Relaxed structures: Na4Cd4P2BiSb

Shear strain was applied to Na4Cd4P2BiSb between [100] and [010]. The strain is the decrease of the right angle between them, in hundredths of a radian. Indices refer to the conventional cell of the ordered crystal (Pm). On the hexagonal axes of the simpler crystal in which Bi and Sb aren't told apart, [010] is of the type <11-20>. Only the atoms relaxed in the strained cells.

Na4Cd4P2BiSb (Pm), relaxed in BEEF-vdW (VASP):
{"group": "Pm", "cell": {"a": 8.351, "b": 4.852, "c": 8.398, "beta": 109.56}, "sites": [["Bi", "1b", 0.1502, 0.5, 0.8833], ["Cd", "1a", 0.2918, 0, 0.7584], ["Cd", "1a", 0.7581, 0, 0.2533], ["Cd", "1b", 0.2894, 0.5, 0.267], ["Cd", "1b", 0.7563, 0.5, 0.7512], ["Na", "1a", 0.5456, 0, 0.5153], ["Na", "1a", 0.9959, 0, 0.0027], ["Na", "1b", 0.5464, 0.5, 0.0158], ["Na", "1b", 0.9958, 0.5, 0.495], ["P", "1a", 0.6397, 0, 0.8801], ["P", "1b", 0.6392, 0.5, 0.3803], ["Sb", "1a", 0.1509, 0, 0.384]]}

Na4Cd4P2BiSb (Pm), +1.12% shear strain between [100] and [010], relaxed in PBEsol (VASP):
12
Lattice="-0.0265 -4.7232 0 8.1457 0.0456 0 -2.7306 -0.0153 7.7055" pbc="T T T"
Na 8.091 -4.665 0.009
Na 4.38 -2.331 0.121
Cd 5.459 -4.686 1.951
Cd 1.617 -2.362 2.061
P 4.163 -2.348 2.935
Sb 0.18 -0.002 2.955
Na 6.761 -2.313 3.835
Na 2.993 -4.703 3.957
Cd 4.088 -2.335 5.786
Cd 0.304 -0.008 5.845
Bi -1.2 -2.37 6.812
P 2.81 0.007 6.779

Na4Cd4P2BiSb (Pm), +1.12% shear strain between [100] and [010], relaxed in BEEF-vdW (VASP):
12
Lattice="-0.0271 -4.8518 0 8.3514 0.0469 -0.0068 -2.8059 -0.0157 7.9148" pbc="T T T"
Na 8.281 -4.799 0.012
Na 4.505 -2.396 0.122
Cd 5.595 -4.811 2
Cd 1.655 -2.423 2.112
P 4.257 -2.411 3.007
Sb 0.182 -0.002 3.038
Na 6.914 -2.382 3.911
Na 3.083 -4.831 4.075
Cd 4.195 -2.395 5.941
Cd 0.309 -0.005 6
Bi -1.237 -2.435 6.991
P 2.871 0.008 6.962

Na4Cd4P2BiSb (Pm), +1.12% shear strain between [100] and [010], relaxed in r2SCAN (VASP):
12
Lattice="-0.0266 -4.7563 0 8.1883 0.0459 -0.0024 -2.7471 -0.0154 7.753" pbc="T T T"
Na 8.144 -4.693 0.006
Na 4.399 -2.342 0.124
Cd 5.487 -4.718 1.958
Cd 1.621 -2.381 2.069
P 4.185 -2.369 2.952
Sb 0.176 -0.003 2.97
Na 6.796 -2.329 3.857
Na 3.036 0.013 3.988
Cd 4.107 -2.354 5.821
Cd 0.301 -0.006 5.879
Bi -1.211 -2.384 6.848
P 2.827 0.01 6.824

Na4Cd4P2BiSb (Pm), +2.25% shear strain between [100] and [010], relaxed in PBEsol (VASP):
12
Lattice="-0.0531 -4.7232 0 8.1457 0.0916 0 -2.7306 -0.0307 7.7055" pbc="T T T"
Na 8.065 -4.607 0.008
Na 4.366 -2.301 0.122
Cd 5.434 -4.649 1.95
Cd 1.604 -2.361 2.061
P 4.148 -2.335 2.936
Sb 0.18 -0.004 2.955
Na 6.748 -2.264 3.835
Na 2.966 -4.683 3.958
Cd 4.076 -2.308 5.785
Cd 0.304 -0.015 5.844
Bi -1.213 -2.379 6.812
P 2.809 0.015 6.781

Na4Cd4P2BiSb (Pm), +2.25% shear strain between [100] and [010], relaxed in BEEF-vdW (VASP):
12
Lattice="-0.0545 -4.8518 0 8.3514 0.0941 -0.0068 -2.8059 -0.0316 7.9148" pbc="T T T"
Na 8.252 -4.743 0.012
Na 4.491 -2.367 0.123
Cd 5.569 -4.77 1.999
Cd 1.642 -2.42 2.111
P 4.243 -2.398 3.009
Sb 0.183 -0.005 3.037
Na 6.901 -2.336 3.91
Na 3.054 -4.81 4.075
Cd 4.182 -2.363 5.94
Cd 0.309 -0.01 5.999
Bi -1.251 -2.444 6.991
P 2.87 0.014 6.963

Na4Cd4P2BiSb (Pm), +2.25% shear strain between [100] and [010], relaxed in r2SCAN (VASP):
12
Lattice="-0.0534 -4.7563 0 8.1883 0.0923 -0.0024 -2.7471 -0.0309 7.753" pbc="T T T"
Na 8.114 -4.645 0.006
Na 4.39 -2.313 0.124
Cd 5.461 -4.679 1.958
Cd 1.608 -2.377 2.069
P 4.171 -2.35 2.953
Sb 0.175 -0.003 2.97
Na 6.782 -2.277 3.861
Na 2.978 -4.715 3.986
Cd 4.096 -2.326 5.818
Cd 0.302 -0.018 5.879
P 2.826 0.017 6.822
Bi -1.223 -2.399 6.85

Na4Cd4P2BiSb (Pm), +3.38% shear strain between [100] and [010], relaxed in PBEsol (VASP):
12
Lattice="-0.0798 -4.7232 0 8.1457 0.1376 0 -2.7306 -0.0461 7.7055" pbc="T T T"
Na 8.038 -4.55 0.008
Na 4.353 -2.27 0.123
Cd 5.41 -4.612 1.948
Cd 1.591 -2.36 2.06
P 4.133 -2.321 2.938
Sb 0.18 -0.006 2.955
Na 6.734 -2.215 3.835
Na 2.94 -4.663 3.959
Cd 4.064 -2.281 5.784
Cd 0.304 -0.022 5.843
Bi -1.226 -2.388 6.811
P 2.807 0.022 6.783

Na4Cd4P2BiSb (Pm), +3.38% shear strain between [100] and [010], relaxed in BEEF-vdW (VASP):
12
Lattice="-0.0818 -4.8518 0.0001 8.3514 0.1414 -0.0068 -2.8059 -0.0474 7.9148" pbc="T T T"
Na 8.226 -4.662 0.005
Na 4.476 -2.34 0.126
Cd 5.546 -4.737 1.997
Cd 1.629 -2.424 2.112
P 4.228 -2.39 3.013
Sb 0.182 -0.015 3.035
Na 6.887 -2.297 3.912
Na 3.026 -4.794 4.075
Cd 4.17 -2.33 5.938
Cd 0.309 -0.008 5.999
Bi -1.264 -2.44 6.991
P 2.867 0.017 6.967

Na4Cd4P2BiSb (Pm), +3.38% shear strain between [100] and [010], relaxed in r2SCAN (VASP):
12
Lattice="-0.0802 -4.7563 0 8.1883 0.1386 -0.0024 -2.7471 -0.0465 7.753" pbc="T T T"
Na 8.087 -4.593 0.004
Na 4.375 -2.286 0.124
Cd 5.436 -4.643 1.956
Cd 1.595 -2.375 2.068
P 4.157 -2.331 2.954
Sb 0.176 -0.006 2.968
Na 6.772 -2.232 3.861
Na 2.955 -4.687 3.99
Cd 4.083 -2.295 5.816
Cd 0.299 -0.027 5.877
Bi -1.238 -2.411 6.85
P 2.823 0.024 6.825
